Relaxed point defects in TaSc3Fe8 (P-4m2)

Each is one defect in a periodic cell, named by the atoms that it adds and removes. Nearby atoms may have rearranged, and its site needn't be the most stable one. Unless it was free, the lattice is the bulk crystal's, which may come from another functional.

One Sc vacancy (Fe32Sc11Ta4, net moment 58.3 μB), relaxed in r2SCAN:
47
Lattice="4.9461 4.9461 -6.9762 4.9461 -4.9461 -6.9762 -4.9461 -4.9461 -6.9762" pbc="T T T"
Fe 3.724 -4.942 -18.346
Fe 4.904 -3.737 -16.511
Sc 2.473 -4.951 -15.716
Fe 1.222 -7.419 -14.786
Fe 1.234 -2.473 -14.792
Fe 3.712 -2.473 -14.792
Fe 6.138 -2.473 -14.773
Fe 2.473 -6.138 -13.132
Fe 2.473 -3.712 -13.112
Fe 2.473 -1.234 -13.112
Fe 7.419 -1.222 -13.119
Sc -0.005 -2.473 -12.189
Sc 4.951 -2.473 -12.189
Sc 0.17 -7.419 -12.079
Fe -1.222 -4.951 -11.369
Fe 1.209 -4.904 -11.393
Fe 3.737 -4.904 -11.393
Fe 1.209 -0.042 -11.393
Fe 3.737 -0.042 -11.393
Fe 6.168 0.005 -11.369
Sc 2.473 -2.473 -10.435
Fe 0.005 -3.724 -9.559
Fe 4.942 -3.724 -9.559
Fe 0.005 -1.222 -9.559
Fe 4.942 -1.222 -9.559
Fe -0.042 -6.155 -9.535
Fe 4.988 1.209 -9.535
Sc 2.473 -5.116 -8.85
Sc 2.473 0.17 -8.85
Sc -2.473 -4.941 -8.74
Fe -1.222 -2.473 -7.81
Fe 1.23 -2.473 -7.81
Fe 3.717 -2.473 -7.81
Fe 3.755 2.473 -7.797
Ta 0.016 -4.93 -6.976
Ta 4.93 -4.93 -6.976
Ta 0.016 -0.016 -6.976
Ta 4.93 -0.016 -6.976
Fe -2.473 -3.755 -6.156
Fe 2.473 -3.717 -6.142
Fe 2.473 -1.23 -6.142
Fe 2.473 1.222 -6.142
Sc -0.17 -2.473 -5.102
Fe 1.222 -0.005 -4.393
Sc 2.473 -2.473 -3.517
Sc 2.473 2.473 -3.488
Fe 0.042 -1.209 -2.559

One Ta vacancy (Fe32Sc12Ta3, net moment 59.3 μB), relaxed in r2SCAN:
47
Lattice="4.9461 4.9461 -6.9762 4.9461 -4.9461 -6.9762 -4.9461 -4.9461 -6.9762" pbc="T T T"
Fe 3.672 -4.946 -18.268
Fe 4.946 -3.719 -16.54
Sc 2.479 -4.946 -15.71
Fe 1.239 -7.346 -14.83
Fe 1.239 -2.546 -14.83
Fe 3.723 -2.47 -14.798
Fe 6.169 -2.47 -14.798
Ta 0 -4.946 -13.933
Fe 2.47 -6.169 -13.106
Fe 2.47 -3.723 -13.106
Fe 2.546 -1.239 -13.075
Fe 7.346 -1.239 -13.075
Sc 0 -7.569 -12.31
Sc 0 -2.323 -12.31
Sc 4.946 -2.479 -12.195
Fe -1.213 -4.946 -11.364
Fe 1.213 -4.946 -11.364
Fe 3.719 -4.946 -11.364
Fe 3.733 0 -11.354
Fe 6.159 0 -11.354
Fe 1.274 0 -11.292
Sc -2.454 -7.4 -10.464
Sc 2.454 -7.4 -10.464
Sc -2.454 -2.493 -10.464
Sc 2.454 -2.493 -10.464
Fe 0 -6.16 -9.564
Fe 0 -3.733 -9.564
Fe 4.946 -3.672 -9.637
Fe 0 -1.227 -9.564
Fe 4.946 -1.213 -9.575
Fe 4.946 1.213 -9.575
Sc 2.468 0 -8.733
Sc -2.623 -4.946 -8.618
Sc 2.623 -4.946 -8.618
Fe 3.707 -2.4 -7.854
Fe 3.707 2.4 -7.854
Fe -1.223 -2.476 -7.822
Fe 1.223 -2.476 -7.822
Ta 0 -4.946 -6.995
Ta 0 0 -6.976
Fe -2.4 -3.707 -6.098
Fe 2.4 -3.707 -6.098
Fe 2.476 -1.223 -6.13
Fe 2.476 1.223 -6.13
Sc 0 -2.468 -5.219
Fe 1.227 0 -4.388
Fe 0 -1.274 -2.661

One Fe vacancy (Fe31Sc12Ta4, net moment 54.5 μB), relaxed in r2SCAN:
47
Lattice="4.9461 4.9461 -6.9762 4.9461 -4.9461 -6.9762 -4.9461 -4.9461 -6.9762" pbc="T T T"
Fe 3.718 -4.948 -18.344
Sc 2.507 -2.473 -17.415
Fe 4.972 -3.733 -16.497
Sc 2.48 -4.955 -15.707
Fe 1.227 -7.419 -14.795
Fe 1.242 -2.473 -14.799
Fe 3.794 -2.473 -14.755
Fe 7.35 -1.226 -13.177
Fe 2.475 -6.175 -13.101
Fe 2.475 -3.722 -13.112
Fe 2.475 -1.224 -13.112
Sc 0.018 -7.419 -12.18
Sc -0.03 -2.473 -12.221
Sc 4.911 -2.473 -12.187
Fe 1.22 -4.951 -11.36
Fe -1.228 -4.944 -11.368
Fe 3.72 -4.948 -11.358
Fe 1.22 0.005 -11.36
Fe 3.72 0.001 -11.358
Fe 6.168 -0.011 -11.37
Sc 2.455 -2.473 -10.478
Sc 7.397 -2.473 -10.483
Fe -0.011 -3.719 -9.569
Fe 4.941 -3.719 -9.569
Fe -0.011 -1.227 -9.569
Fe 4.941 -1.227 -9.569
Fe 4.951 1.214 -9.558
Fe 0.026 -6.159 -9.521
Sc -2.466 -4.937 -8.73
Sc 2.47 -4.908 -8.749
Sc 2.47 -0.038 -8.749
Fe -1.226 -2.473 -7.816
Fe 1.226 -2.473 -7.82
Fe 3.72 -2.473 -7.826
Fe 3.739 2.473 -7.828
Ta 4.941 -4.93 -6.988
Ta 4.941 -0.016 -6.988
Ta -0.025 -4.877 -6.945
Ta -0.025 -0.069 -6.945
Fe 2.404 1.226 -6.201
Fe -2.471 -3.717 -6.125
Fe 2.482 -3.723 -6.137
Fe 2.482 -1.223 -6.137
Sc 0.018 -2.473 -5.187
Fe 1.222 0.011 -4.394
Sc -2.44 -2.473 -3.498
Fe 0.005 -1.214 -2.582
